Relaxed structures: amorphous SiO2/HfO2 with an oxide layer of 75% Sr and 25% P

Each slab has the added oxide between SiO2 below and HfO2 above. Learned potentials melted, quenched and relaxed it. DFT then relaxed only its middle, for up to 12 steps.

A slab (Hf24O107P2Si24Sr6), relaxed in r2SCAN:
163
Lattice="10.5 0 0 0 10.5 0 0 0 30" pbc="T T F"
O 2.688 8.373 5.487
O 5.634 8.903 5.526
O 8.114 7.74 5.584
O 8.917 5.226 5.819
O 0.233 7.231 5.808
O 9.83 2.774 6.031
O 7.098 3.295 6.235
O 2.514 5.866 6.156
Si 9.237 6.753 6.246
Si 4.132 8.754 6.188
O 1.936 1.716 6.307
Si 1.753 7.309 6.334
Si 7.04 8.724 6.33
O 4.581 2.198 6.496
Si 8.638 3.799 6.532
O 4.945 4.82 6.477
O 7.721 10.191 6.55
O 3.812 10.216 6.796
O 10.269 0.332 6.903
Si 0.407 1.832 6.858
Si 5.612 3.394 6.9
Si 3.354 1.25 7.008
Si 3.883 5.871 7.051
O 4.424 7.41 7.076
Si 8.854 0.055 7.662
O 9.16 6.843 7.869
O 6.888 8.104 7.852
O 1.863 7.658 7.953
O 8.757 3.938 8.159
O 0.353 2.418 8.396
O 8.46 1.379 8.512
O 5.71 3.415 8.504
O 3.043 1.366 8.576
O 3.432 5.638 8.607
Si 8.254 7.881 8.724
O 9.001 9.326 8.707
Si 9.342 2.672 8.99
Si 2.546 6.866 9.231
O 1.151 6.171 9.906
Si 5.853 3.247 10.076
Si 3.392 1.638 10.17
O 7.787 7.423 10.186
O 6.553 1.798 10.291
O 3.285 7.602 10.439
O 4.25 3.032 10.491
O 9.271 2.98 10.551
O 6.458 9.64 10.63
O 6.939 4.287 10.756
O 1.946 1.431 10.854
O 4.374 0.581 11.027
Si 6.021 0.581 11.172
Si 0.26 6.421 11.242
O 10.129 7.913 11.256
Si 7.081 8.32 11.342
Si 8.435 4.03 11.474
O 9.551 5.313 11.598
O 2.026 9.377 11.73
O 10.285 0.041 11.803
Si 2.619 7.903 11.906
Si 1.391 0.367 11.97
O 6.025 7.437 12.113
O 1.503 6.72 12.348
O 8.136 8.948 12.419
Si 9.775 9.074 12.363
O 6.516 0.885 12.704
O 8.092 3.287 12.879
O 3.681 7.939 13.091
O 1.851 0.9 13.393
Si 5.105 7.125 13.446
Si 7.261 2.088 13.743
O 4.958 5.588 13.666
Sr 4.187 0.808 13.935
O 10.246 8.886 13.871
O 5.952 2.63 14.479
O 8.357 1.35 14.673
O 5.679 8.058 14.657
Sr 1.192 7.121 15.052
Sr 7.766 9.255 15.116
Sr 0.449 0.451 15.258
Sr 4.469 4.425 15.61
O 3.371 6.661 15.933
O 3.191 1.86 15.996
O 4.19 10.105 16.15
O 0.921 4.879 16.213
O 9.173 7.657 16.326
Sr 9.242 3.583 16.501
O 1.407 9.11 16.478
Hf 4.798 7.803 16.584
P 3.911 0.896 16.923
O 5.84 6.071 17.109
O 0.116 1.811 17.188
O 6.486 8.976 17.152
O 5.22 1.556 17.416
P 9.275 7.329 17.798
O 9.777 5.9 17.979
Hf 1.234 5.144 18.069
O 2.998 0.587 18.219
O 3.79 8.357 18.321
Hf 1.689 8.916 18.32
O 2.458 3.534 18.537
O 7.458 3.564 18.545
O 7.915 7.247 18.539
O 10.098 8.36 18.577
O 8.002 0.302 18.707
O 1.895 6.9 18.762
Hf 1.007 1.979 18.883
Hf 6.513 1.718 19.026
O 10.447 3.84 18.997
Hf 6.549 5.664 18.95
Hf 6.773 8.956 19.084
O 0.722 10.434 19.38
O 4.715 5.119 19.473
O 5.53 10.395 19.699
O 5.687 7.376 19.824
O 4.903 2.227 20.108
Hf 3.648 7.101 20.054
Hf 9.334 0.04 20.226
Hf 8.848 3.599 20.244
Hf 3.549 3.72 20.25
Hf 3.725 0.33 20.286
O 10.098 1.905 20.379
O 7.726 5.233 20.626
O 2.812 8.986 20.611
O 2.434 1.911 20.676
O 7.638 1.988 20.718
O 7.991 9.099 20.713
O 2.539 5.441 20.751
O 3.765 0.197 22.355
O 9.015 0.199 22.354
O 3.761 3.707 22.353
O 9.012 3.699 22.355
O 3.767 7.199 22.353
O 9.015 7.202 22.352
O 6.489 0.199 22.546
O 6.486 3.701 22.549
O 1.242 7.202 22.544
O 1.239 0.201 22.55
O 1.236 3.7 22.55
O 6.491 7.202 22.552
Hf 2.352 1.951 22.839
Hf 7.603 1.951 22.839
Hf 2.354 5.452 22.837
Hf 7.603 5.451 22.838
Hf 2.358 8.952 22.838
Hf 7.607 8.951 22.84
Hf 5.023 0.199 23.937
Hf 10.27 0.198 23.938
Hf 5.015 3.701 23.936
Hf 10.266 3.699 23.939
Hf 5.02 7.2 23.938
Hf 10.273 7.2 23.934
O 3.726 1.956 24.308
O 8.975 1.951 24.311
O 3.723 5.454 24.313
O 8.976 5.454 24.309
O 3.731 8.95 24.313
O 8.982 8.952 24.312
O 0.915 1.949 24.366
O 6.166 1.949 24.362
O 6.165 5.449 24.363
O 0.916 5.451 24.36
O 0.922 8.949 24.361
O 6.172 8.952 24.364

A slab (Hf24O107P2Si24Sr6), relaxed in r2SCAN:
163
Lattice="10.5 0 0 0 10.5 0 0 0 29" pbc="T T F"
O 8.064 9.692 5.014
O 6.904 7.275 5.255
O 8.141 2.042 5.455
O 1.685 6.778 5.525
O 9.667 7.594 5.53
O 1.143 9.414 5.519
O 4.306 6.373 5.652
Si 8.178 8.204 5.719
O 1.596 1.596 5.833
O 2.412 4.269 5.893
Si 8.206 0.493 6.009
Si 0.683 7.931 6.053
O 10.346 3.455 6.208
Si 2.838 5.842 6.179
Si 5.647 7.048 6.308
Si 0.858 0.258 6.401
O 9.749 0.4 6.523
Si 1.409 3.101 6.466
Si 8.802 3.103 6.532
O 8.108 4.556 6.707
O 5.395 8.51 7.037
O 6.993 0.261 7.104
O 7.948 8.412 7.34
O 6.148 6.028 7.456
O 0.767 7.976 7.683
O 2.857 6.079 7.773
Si 6.639 9.309 7.772
O 8.52 2.298 7.929
O 1.36 10.481 7.924
Si 7.375 5.182 8.024
O 1.627 2.932 8.053
O 8.666 5.94 8.699
Si 0.899 9.18 8.774
O 6.852 3.969 8.958
Si 7.588 2.558 9.246
Si 2.577 5.623 9.289
Si 2.487 2.804 9.419
O 6.437 9.286 9.357
O 6.593 1.325 9.455
O 3.294 4.192 9.487
O 0.913 5.42 9.494
O 10.031 9.801 9.505
O 3.557 1.58 9.581
Si 9.826 5.831 9.817
O 1.705 8.648 10.08
Si 6.641 0.01 10.398
O 3.375 6.559 10.357
O 10.041 7.25 10.504
O 8.24 2.679 10.716
O 1.536 2.754 10.732
O 9.16 4.94 10.987
Si 4.06 1.244 11.109
Si 9.702 10.232 11.05
O 8.064 10.292 11.177
O 5.276 0.17 11.272
Si 0.777 7.957 11.27
O 10.474 1.03 11.578
Si 8.032 3.949 11.74
O 6.463 4.455 11.732
O 4.574 2.599 11.806
O 2.727 0.674 11.883
Si 1.406 1.677 12.001
Si 3.352 6.554 12.009
O 10.385 9.082 12.035
O 1.726 6.97 12.14
O 3.807 5.028 12.417
Si 5.105 3.975 12.541
Sr 0.398 4.537 12.746
O 4.145 7.561 12.926
O 8.583 3.764 13.197
O 1.495 2.506 13.341
O 6.124 9.124 13.478
O 9.911 6.538 13.638
Sr 8.353 8.37 13.87
O 8.196 0.443 14.095
O 5.373 3.61 14.063
Si 5.3 7.921 14.149
Sr 5.828 0.761 14.359
O 6.303 6.695 14.439
O 0.14 10.493 14.442
O 1.551 5.721 14.683
P 0.217 6.43 14.961
P 9.335 0.362 15.106
Sr 2.912 3.598 15.072
Sr 7.449 4.65 15.225
Sr 2.21 9.704 15.254
O 4.498 8.565 15.444
O 0.314 7.868 15.52
O 4.017 1.572 15.745
O 9.857 5.453 15.819
O 9.436 1.696 15.875
O 8.886 9.716 16.116
O 3.149 10.147 17.392
O 5.818 0.04 17.488
O 5.918 3.537 17.476
O 3.413 3.696 17.465
O 8.665 6.979 17.531
O 0.462 0.033 17.58
Hf 4.544 1.797 17.609
O 0.724 3.533 17.553
O 8.655 3.626 17.554
O 3.417 6.906 17.552
O 5.925 6.908 17.617
Hf 9.943 8.616 17.643
Hf 4.549 8.661 17.712
Hf 9.969 1.946 17.809
O 0.671 6.938 17.778
Hf 4.602 5.289 18.048
Hf 9.864 5.289 17.954
O 8.346 1.563 18.942
O 8.371 9.006 18.911
O 3.107 1.691 19.041
Hf 7.301 7.074 19.046
Hf 1.954 10.413 19.044
Hf 7.022 0.02 19.123
Hf 2.041 3.505 19.103
Hf 7.246 3.493 19.054
Hf 2.081 7.002 19.159
O 8.365 5.29 19.374
O 3.194 8.713 19.362
O 0.635 1.797 19.547
O 5.861 1.801 19.526
O 3.194 5.234 19.483
O 5.869 8.745 19.501
O 0.604 8.765 19.496
O 0.646 5.156 19.583
O 5.893 5.182 19.578
O 1.774 3.495 21.213
O 7.029 3.492 21.221
O 1.778 6.991 21.213
O 7.029 6.985 21.218
O 1.774 10.488 21.212
O 7.023 10.494 21.22
O 4.499 3.491 21.407
O 9.75 3.495 21.418
O 4.502 6.991 21.415
O 9.75 6.995 21.41
O 4.497 10.494 21.415
O 9.743 10.491 21.405
Hf 0.359 1.741 21.693
Hf 5.614 1.743 21.704
Hf 0.364 5.245 21.698
Hf 5.616 5.24 21.701
Hf 0.363 8.745 21.695
Hf 5.612 8.742 21.701
Hf 3.026 3.491 22.797
Hf 8.277 3.492 22.808
Hf 3.026 6.99 22.801
Hf 8.279 6.991 22.803
Hf 3.023 10.491 22.8
Hf 8.277 10.491 22.802
O 1.727 1.741 23.166
O 4.168 1.746 23.225
O 6.98 1.746 23.18
O 9.422 1.737 23.221
O 1.728 5.247 23.176
O 4.17 5.237 23.22
O 6.98 5.241 23.179
O 9.424 5.247 23.226
O 1.73 8.743 23.17
O 4.171 8.741 23.226
O 6.983 8.741 23.172
O 9.425 8.744 23.223

A slab (Hf24O107P2Si24Sr6), relaxed in r2SCAN:
163
Lattice="10.5 0 0 0 10.5 0 0 0 30" pbc="T T F"
O 3.106 8.949 5.454
O 0.48 10.253 5.483
O 5.95 8.423 5.606
O 4.925 0.256 5.935
O 8.492 9.428 6.042
Si 4.584 9.181 6.132
O 8.967 1.576 6.184
Si 1.683 9.349 6.177
O 7.892 6.78 6.28
Si 9.61 0.079 6.362
Si 7.364 8.308 6.45
O 0.907 7.991 6.571
O 6.48 2.259 6.698
O 8.209 4.13 6.874
O 10.202 5.732 6.993
Si 5.309 1.259 7.139
Si 8.014 2.541 7.106
Si 8.597 5.654 7.224
O 3.987 2.076 7.507
O 2.145 10.183 7.489
Si 0.682 6.831 7.649
O 4.511 8.769 7.726
O 10.131 0.107 7.919
O 2.105 6.207 8.021
O 7.072 8.589 8.033
O 5.833 0.377 8.402
Si 1.116 0.447 8.482
O 1.533 2.036 8.467
O 8.243 2.182 8.678
Si 3.064 2.583 8.706
Si 5.747 9.278 8.672
O 3.358 4.165 8.773
O 8.265 6.064 8.774
O 0.012 7.313 9.054
Si 2.675 5.5 9.34
Si 9.167 6.876 9.842
O 1.299 10.268 9.939
Si 7.644 1.702 10.116
O 3.904 6.409 10.084
O 5.363 8.758 10.108
O 7.804 0.099 10.205
O 3.354 2.009 10.213
O 8.625 8.293 10.295
O 1.548 5.191 10.445
O 6.117 1.802 10.751
Si 4.576 7.627 10.969
O 8.586 2.504 11.152
O 9.255 5.989 11.158
Si 8.579 9.6 11.177
Si 0.97 10.223 11.524
O 9.874 10.429 11.663
Si 2.96 2.094 11.781
O 3.409 8.376 11.768
Si 1.634 4.928 12.06
O 5.73 7.423 12.138
O 1.873 0.922 12.187
O 2.504 3.575 12.232
Si 5.765 1.26 12.28
O 1.074 8.799 12.309
O 7.854 9.138 12.55
O 5.587 10.16 12.614
O 4.282 1.794 12.674
Si 8.332 2.721 12.741
O 0.202 4.625 12.695
Si 9.33 5.487 12.69
O 2.184 6.282 12.752
Si 2.342 7.914 12.912
O 8.143 4.35 12.95
Si 6.312 8.722 13.014
O 6.946 1.948 13.159
O 9.553 2.167 13.593
O 9.17 6.572 13.835
O 2.617 8.3 14.413
O 6.452 8.293 14.537
Sr 8.987 8.856 14.775
Sr 7.126 5.568 14.987
Sr 3.42 0.157 15.108
O 4.992 4.465 15.061
Hf 9.86 2.626 15.501
O 5.919 0.579 15.59
O 0.744 4.097 15.638
O 8.042 3.32 15.836
O 1.16 1.398 15.971
O 3.631 2.534 16.1
O 8.87 0.782 16.166
P 4.503 3.793 16.294
Sr 1.35 6.873 16.396
O 0.274 9.024 16.373
Hf 7.018 1.652 16.635
O 7.929 7.232 16.694
O 3.448 4.712 17.042
Hf 1.773 3.155 17.06
O 3.737 9.328 17.143
O 5.704 3.418 17.238
Sr 6.095 8.988 17.153
Hf 0.077 0.18 17.317
O 10.411 2.594 17.739
P 8.362 6.845 18.12
O 1.139 4.926 18.175
O 6.256 0.766 18.317
O 8.285 5.269 18.26
O 9.806 7.202 18.384
O 1.714 0.193 18.685
O 5.142 5.661 18.748
O 2.444 7.255 18.796
O 9.229 10.49 18.769
Hf 3.141 9.133 18.903
Hf 3.02 5.257 19.089
O 7.364 7.493 19.108
O 2.583 3.067 19.162
Hf 6.567 4.135 19.203
Hf 10.041 4.232 19.254
O 8.214 2.944 19.412
O 4.943 8.65 19.644
O 5.386 2.861 20.035
Hf 5.53 0.953 20.163
Hf 9.039 1.223 20.266
Hf 1.812 1.512 20.294
Hf 5.555 6.842 20.341
O 0.119 2.631 20.372
O 3.598 0.306 20.576
Sr 10.314 7.853 20.616
O 0.068 5.392 20.725
O 6.934 5.358 20.746
O 7.278 0.309 20.85
O 3.815 5.707 20.833
O 0.266 0.133 20.88
O 1.954 1.48 22.444
O 5.455 1.48 22.448
O 8.955 1.481 22.448
O 1.956 6.732 22.453
O 5.455 6.728 22.451
O 8.958 6.732 22.45
O 1.958 4.205 22.643
O 5.457 4.201 22.644
O 8.958 4.205 22.648
O 1.958 9.453 22.646
O 5.458 9.451 22.642
O 8.956 9.453 22.644
Hf 0.206 0.068 22.929
Hf 3.709 0.066 22.928
Hf 7.208 0.068 22.931
Hf 0.207 5.32 22.935
Hf 3.708 5.318 22.933
Hf 7.208 5.317 22.932
Hf 1.957 2.729 24.03
Hf 5.456 2.729 24.034
Hf 8.957 2.729 24.034
Hf 1.956 7.982 24.038
Hf 5.457 7.98 24.034
Hf 8.956 7.981 24.035
O 0.207 1.434 24.401
O 3.707 1.434 24.398
O 7.208 1.433 24.405
O 0.206 6.686 24.409
O 3.708 6.684 24.406
O 7.207 6.685 24.404
O 0.21 3.875 24.457
O 3.707 3.875 24.458
O 7.206 3.875 24.459
O 0.206 9.128 24.457
O 3.708 9.127 24.458
O 7.205 9.126 24.459

A slab (Hf24O107P2Si24Sr6), relaxed in r2SCAN:
163
Lattice="10.5 0 0 0 10.5 0 0 0 30" pbc="T T F"
O 5.563 3.87 5.493
O 8.309 4.967 5.507
O 2.836 3.386 5.728
O 0.028 6.51 5.767
O 0.514 9.245 5.883
O 0.252 3.848 5.991
O 1.137 1.319 6.185
Si 7.028 4.199 6.195
Si 9.777 5.136 6.229
O 6.629 0.207 6.388
O 9.182 0.542 6.407
O 7.637 2.713 6.403
Si 4.324 3.213 6.369
O 4.456 1.588 6.498
Si 1.472 2.885 6.464
O 4.326 9.26 6.547
Si 0.607 7.782 6.597
Si 0.201 0.11 6.718
Si 5.103 0.162 6.939
Si 7.81 1.194 6.903
O 2.194 7.564 6.915
O 6.644 5.121 7.49
Si 3.623 8.075 7.486
O 4.559 6.758 7.699
O 4.365 4.037 7.792
O 9.522 5.233 7.816
O 10.154 7.907 7.92
O 1.792 2.909 8.055
Si 5.218 5.362 8.258
O 0.399 10.289 8.339
O 5.194 0.178 8.547
O 7.838 1.337 8.505
O 2.132 5.495 8.877
O 3.38 8.829 8.911
Si 10.381 8.952 9.152
Si 1.58 3.977 9.26
Si 9.203 4.803 9.336
O 7.987 3.755 9.48
Si 4.539 9.68 9.655
O 0.064 4.041 9.815
Si 7.669 2.212 9.86
O 4.747 5.492 9.851
O 1.13 8.572 10.134
O 9.074 8.811 10.07
Si 3.135 5.439 10.203
O 8.762 6.119 10.162
O 5.54 8.577 10.339
O 6.128 2.109 10.362
O 2.646 3.874 10.526
O 4.14 0.248 10.833
Si 8.97 7.469 11.03
O 8.639 1.754 11.059
O 2.534 6.505 11.279
Si 5.452 1.098 11.428
Si 1.395 7.734 11.512
Si 6.343 8.805 11.748
O 6.569 10.422 11.77
O 10.355 7.222 11.856
O 7.643 7.843 11.871
Si 8.944 1.808 12.666
O 4.951 1.852 12.726
O 2.032 8.543 12.718
O 9.732 3.243 12.94
Sr 1.955 0.423 13.134
O 9.953 0.662 13.143
O 5.456 8.451 13.055
O 7.603 1.827 13.627
O 1.52 3.061 14.314
Si 10.401 3.527 14.38
Hf 5.793 1.471 14.518
O 0.005 5.162 14.491
Sr 2.997 7.002 14.453
Si 5.484 9.076 14.596
O 4.328 10.24 14.636
O 3.685 2.156 14.935
O 6.729 10.091 14.935
O 8.463 6.607 15.022
O 0.438 7.41 15.096
O 3.257 4.681 15.233
P 2.73 3.275 15.329
O 1.124 10.08 15.305
Sr 9.032 0.432 15.436
P 9.857 6.249 15.439
O 5.166 7.797 15.495
O 9.74 2.794 15.616
Si 0.773 8.724 16.069
O 6.094 2.608 16.152
Sr 6.466 5.953 16.413
Sr 3.117 0.319 16.638
O 2.232 2.876 16.752
O 9.845 8.922 16.818
O 9.98 5.833 16.873
O 2.126 8.265 16.888
Sr 9.626 3.544 17.893
O 7.878 1.789 18.173
Hf 6.172 2.818 18.165
O 4.32 1.719 18.292
O 7.37 4.542 18.344
O 5.119 6.903 18.352
O 4.553 4.318 18.502
O 1.235 4.419 18.633
O 7.776 9.724 18.625
O 1.005 9.988 18.586
O 4.312 9.509 18.654
Hf 2.887 3.292 18.751
Hf 9.555 8.637 18.763
O 8.095 7.23 18.907
Hf 2.476 8.485 18.952
Hf 6.234 8.359 19.153
O 0.562 7.419 19.308
Hf 7.946 0.779 19.942
Hf 4.417 0.556 20.049
O 2.509 1.747 20.017
O 6.134 1.737 20.039
O 9.774 1.787 19.957
Hf 4.612 5.744 20.033
O 2.881 6.881 20.031
Hf 7.755 5.583 20.09
Hf 1.092 5.658 20.128
Hf 0.831 0.637 20.216
O 9.651 4.905 20.466
O 9.648 9.723 20.537
O 2.836 4.434 20.582
O 6.2 7.014 20.614
O 2.635 9.719 20.61
O 6.064 9.771 20.605
O 6.162 4.456 20.655
O 0.919 0.427 22.238
O 4.423 0.425 22.238
O 7.922 0.429 22.239
O 0.928 5.678 22.252
O 4.426 5.677 22.252
O 7.929 5.682 22.258
O 0.923 3.151 22.443
O 4.426 3.15 22.44
O 7.925 3.154 22.447
O 0.927 8.398 22.435
O 4.425 8.396 22.436
O 7.926 8.401 22.444
Hf 2.675 4.266 22.732
Hf 6.175 4.268 22.737
Hf 9.676 4.269 22.739
Hf 2.676 9.514 22.718
Hf 6.174 9.514 22.722
Hf 9.677 9.516 22.72
Hf 0.922 1.676 23.826
Hf 4.423 1.676 23.825
Hf 7.922 1.676 23.828
Hf 0.929 6.931 23.834
Hf 4.426 6.93 23.834
Hf 7.928 6.933 23.84
O 2.674 0.383 24.19
O 6.172 0.381 24.195
O 9.671 0.381 24.195
O 2.679 5.634 24.207
O 6.176 5.635 24.212
O 9.683 5.635 24.215
O 2.673 2.824 24.256
O 6.172 2.823 24.259
O 9.673 2.823 24.261
O 2.677 8.079 24.254
O 6.174 8.078 24.256
O 9.68 8.079 24.254

A slab (Hf24O107P2Si24Sr6), relaxed in r2SCAN:
163
Lattice="10.5 0 0 0 10.5 0 0 0 29" pbc="T T F"
O 8.124 0.929 5.026
O 9.106 3.44 5.227
O 7.974 6.078 5.17
O 7.489 8.835 5.244
O 5.513 0.102 5.34
O 0.269 1.223 5.298
Si 9.298 1.867 5.665
Si 7.098 10.354 5.688
O 2.879 0.58 5.839
O 4.642 2.486 5.931
Si 8.251 4.642 5.949
Si 7.268 7.373 5.924
O 5.643 7.14 5.964
O 6.774 4.021 6.149
O 1.047 9.253 6.103
Si 1.318 0.357 6.219
Si 4.408 0.924 6.223
O 4.247 4.987 6.186
O 2.831 7.26 6.282
Si 5.257 3.793 6.618
Si 4.265 6.544 6.606
Si 1.547 7.996 7.009
O 7.22 0.104 7.3
O 9.171 1.807 7.285
O 9.016 5.047 7.338
O 0.276 7.023 7.292
O 8.074 7.434 7.357
O 4.71 0.629 7.813
O 1.049 0.831 7.756
Si 9.333 6.546 7.912
O 5.75 8.758 8.117
O 5.366 3.629 8.23
O 4.401 6.579 8.228
Si 10.263 1.562 8.437
O 2.059 8.61 8.417
Si 6.03 10.327 8.354
O 2.837 3.448 8.79
O 0.216 3.064 8.913
Si 5.111 7.685 9.124
Si 4.322 3.518 9.453
O 9.384 6.532 9.523
O 10.113 0.669 9.791
Si 1.517 3.405 9.828
O 6.425 0.172 9.867
O 6.291 7.028 9.988
Si 2.442 8.539 9.964
O 4.071 8.467 10.107
O 4.582 4.835 10.376
O 4.478 2.275 10.513
O 1.982 9.939 10.628
O 1.445 4.719 10.715
O 1.956 7.189 10.652
O 1.606 2.071 10.826
Si 0.894 0.627 10.851
Si 9.437 6.94 11.084
O 9.751 8.548 11.101
Si 6.604 10.378 11.44
Si 6.51 7.259 11.566
Si 1.649 6.064 11.839
O 6.123 8.849 11.787
O 8.133 0.037 11.872
O 8.002 6.78 11.852
Si 4.561 4.953 11.982
O 10.439 6.111 12.017
Si 4.625 2.111 12.143
Si 9.456 9.691 12.206
O 0.192 0.231 12.275
O 5.8 0.954 12.339
O 5.395 6.342 12.361
O 3.042 5.083 12.489
O 5.216 3.607 12.635
O 3.468 1.715 13.136
O 1.872 7.028 13.208
Sr 3.944 8.232 13.414
O 9.22 8.906 13.614
O 6.79 8.111 14.127
O 7.824 3.939 14.269
Sr 2.233 3.408 14.374
O 10.359 3.714 14.491
P 8.002 8.82 14.686
Sr 0.125 6.686 14.846
Sr 6.62 1.979 15.18
P 9.023 3.843 15.197
O 7.746 10.213 15.203
O 4.36 6.913 15.266
Sr 6.678 6.048 15.712
O 8.671 7.902 15.718
O 9.075 5.137 16.099
O 8.704 2.784 16.306
O 2.031 4.962 16.257
O 5.607 3.779 16.363
Hf 3.012 6.667 16.564
O 1.608 8.13 16.551
Sr 8.79 9.385 17.646
O 6.713 7.81 17.901
O 0.419 0.045 18.017
O 6.8 0.169 18.024
O 3.793 8.009 18.049
O 3.704 0.041 18.075
O 0.288 2.91 18.052
O 3.511 2.881 18.078
Hf 9.097 4.161 18.099
O 3.72 5.478 18.127
Hf 5.253 4.033 18.236
O 7.166 5.07 18.174
O 0.207 5.47 18.171
Hf 2.027 9.358 18.233
Hf 1.881 4.065 18.411
Hf 5.408 9.234 18.547
O 8.656 2.517 19.237
O 8.949 7.702 19.419
Hf 0.147 1.37 19.52
O 5.576 2.486 19.488
O 1.742 7.808 19.521
Hf 3.621 1.444 19.602
Hf 7.156 6.624 19.552
Hf 7.196 1.228 19.679
Hf 0.064 6.642 19.75
Hf 3.721 6.718 19.758
O 1.874 2.526 19.903
O 1.983 0.008 20.066
O 8.943 0.116 20.093
O 8.947 5.207 20.081
O 1.998 5.282 20.11
O 5.349 5.315 20.071
O 5.426 7.855 20.064
O 5.361 0.016 20.165
O 0.166 1.171 21.765
O 3.666 1.178 21.762
O 7.166 1.178 21.764
O 0.17 6.421 21.769
O 3.667 6.43 21.767
O 7.166 6.431 21.769
O 0.168 3.895 21.959
O 3.667 3.903 21.962
O 7.17 3.905 21.957
O 0.167 9.145 21.95
O 3.668 9.152 21.964
O 7.166 9.152 21.962
Hf 5.418 5.021 22.247
Hf 1.916 10.265 22.243
Hf 5.416 10.269 22.249
Hf 8.918 10.268 22.245
Hf 1.917 5.017 22.252
Hf 8.92 5.019 22.251
Hf 3.666 2.43 23.348
Hf 7.167 2.434 23.346
Hf 0.167 7.683 23.349
Hf 0.166 2.428 23.35
Hf 3.666 7.681 23.353
Hf 7.166 7.684 23.354
O 1.915 1.135 23.715
O 5.414 1.14 23.719
O 8.916 1.138 23.717
O 1.919 6.388 23.723
O 5.415 6.39 23.721
O 8.917 6.39 23.722
O 1.915 3.577 23.78
O 5.419 3.581 23.772
O 8.917 3.58 23.777
O 1.912 8.83 23.775
O 5.417 8.832 23.781
O 8.92 8.832 23.773

A slab (Hf24O107P2Si24Sr6), relaxed in r2SCAN:
163
Lattice="10.5 0 0 0 10.5 0 0 0 29" pbc="T T F"
O 4.651 5.591 5.03
O 7.371 4.934 5.058
O 6.246 7.569 5.244
O 1.428 1.684 5.305
O 9.384 2.866 5.299
O 2.756 3.813 5.266
Si 6.162 5.963 5.547
O 9.777 0.232 5.569
O 4.251 1.66 5.732
Si 3.29 5.213 5.848
Si 10.389 1.69 5.873
O 6.855 2.518 5.909
Si 8.045 3.649 5.886
O 2.093 6.323 5.861
O 6.211 10.37 5.87
Si 2.782 2.344 5.954
O 8.3 8.687 6.018
O 0.492 8.458 6.208
Si 6.706 8.83 6.19
Si 5.757 1.38 6.345
Si 9.676 9.382 6.453
Si 1.117 7.121 6.899
O 6.214 5.723 7.152
O 8.59 4.231 7.326
O 3.717 4.89 7.378
O 10.267 6.33 7.385
O 10.495 1.789 7.505
O 2.528 2.356 7.572
O 6.161 8.542 7.687
O 5.701 1.542 7.958
O 9.468 9.701 8.024
O 0.676 4.146 8.19
Si 9.78 4.975 8.151
Si 5.046 5.304 8.184
O 2.06 7.514 8.17
Si 1.121 2.605 8.346
O 3.986 9.381 8.793
O 5.648 4.08 9.047
O 4.774 6.688 9.018
Si 5.211 8.287 8.989
O 1.442 10.171 9.226
Si 5.619 2.463 9.262
Si 10.373 9.655 9.351
O 9.38 5.221 9.716
Si 1.525 7.387 9.723
O 0.053 8.095 9.794
O 1.064 2.26 9.913
Si 2.856 9.671 9.913
O 4.164 2.293 9.962
O 6.782 1.938 10.246
O 1.346 5.915 10.343
O 9.52 0.001 10.402
O 5.748 8.647 10.457
O 2.546 8.238 10.626
Si 10.418 5.431 10.963
O 3.308 0.124 11.133
Si 3.812 1.629 11.381
Si 0.973 2.531 11.509
O 0.246 4.003 11.734
O 7.77 8.073 11.807
Si 6.886 1.972 11.887
Si 9.444 0.226 11.994
O 2.542 2.465 12.002
Si 6.127 8.224 12.012
O 9.871 6.476 12.083
O 0.066 1.413 12.271
O 5.194 1.706 12.27
O 7.952 0.792 12.397
O 7.346 3.383 12.397
O 5.585 6.794 12.497
Sr 5.129 4.553 12.675
O 9.793 9.311 12.739
Si 9.031 7.813 12.761
O 5.77 9.255 13.205
Sr 9.249 4.657 13.98
O 3.333 4.331 14.197
O 8.696 7.291 14.234
O 6.664 4.836 14.57
Sr 4.508 0.3 14.843
O 6.079 2.275 14.811
O 0.906 3.977 14.927
Sr 6.264 7.359 14.892
O 2.488 2.038 14.98
P 2.376 3.62 15.114
P 6.716 3.541 15.406
Sr 8.011 0.731 15.521
O 10.279 0.213 15.677
O 8.205 3.218 15.676
O 6.392 9.46 16.226
Hf 1.272 1.082 16.427
O 2.692 10.125 16.366
O 2.816 3.82 16.606
O 5.954 3.869 16.684
Sr 9.958 8.896 17.344
O 0.39 2.436 17.819
O 1.508 7.819 17.926
O 8.043 0.081 18.101
O 4.568 8.296 18.148
O 1.085 0.036 18.241
O 4.592 0.402 18.153
O 8.24 5.508 18.207
O 4.657 5.615 18.243
Hf 6.176 9.627 18.185
Hf 2.799 9.312 18.321
Hf 3.069 4.279 18.537
Hf 6.43 4.395 18.537
O 1.112 5.072 18.475
Hf 9.81 3.994 18.695
O 7.85 2.964 18.773
O 4.972 3.218 19.212
O 6.692 8.019 19.429
O 2.618 2.572 19.508
O 9.856 7.805 19.505
Hf 0.96 1.377 19.742
Hf 1.169 6.781 19.663
Hf 4.636 6.954 19.738
Hf 8.247 1.234 19.767
Hf 4.399 1.438 19.824
Hf 8.239 6.762 19.846
O 2.868 7.959 20.021
O 2.813 0.133 20.207
O 6.33 0.427 20.17
O 9.917 2.666 20.157
O 2.969 5.462 20.229
O 9.851 0.13 20.296
O 9.827 5.354 20.295
O 6.392 5.526 20.27
O 1.117 1.357 21.914
O 4.611 1.355 21.908
O 8.12 1.358 21.906
O 1.117 6.605 21.91
O 4.614 6.606 21.91
O 8.118 6.609 21.908
O 1.115 4.083 22.104
O 4.612 4.085 22.099
O 8.114 4.087 22.101
O 1.117 9.332 22.102
O 4.613 9.334 22.106
O 8.117 9.338 22.102
Hf 2.864 5.204 22.395
Hf 6.364 5.204 22.393
Hf 9.864 5.203 22.394
Hf 2.865 10.453 22.399
Hf 6.365 10.452 22.393
Hf 9.868 10.454 22.395
Hf 1.114 2.619 23.496
Hf 4.613 2.618 23.489
Hf 8.114 2.617 23.489
Hf 1.115 7.868 23.493
Hf 4.615 7.867 23.494
Hf 8.116 7.87 23.49
O 2.866 1.33 23.868
O 6.366 1.328 23.859
O 9.865 1.329 23.865
O 2.865 3.771 23.921
O 6.362 3.768 23.915
O 9.862 3.77 23.919
O 2.864 6.579 23.866
O 6.366 6.579 23.862
O 9.865 6.58 23.862
O 2.863 9.02 23.926
O 6.365 9.02 23.919
O 9.866 9.021 23.92
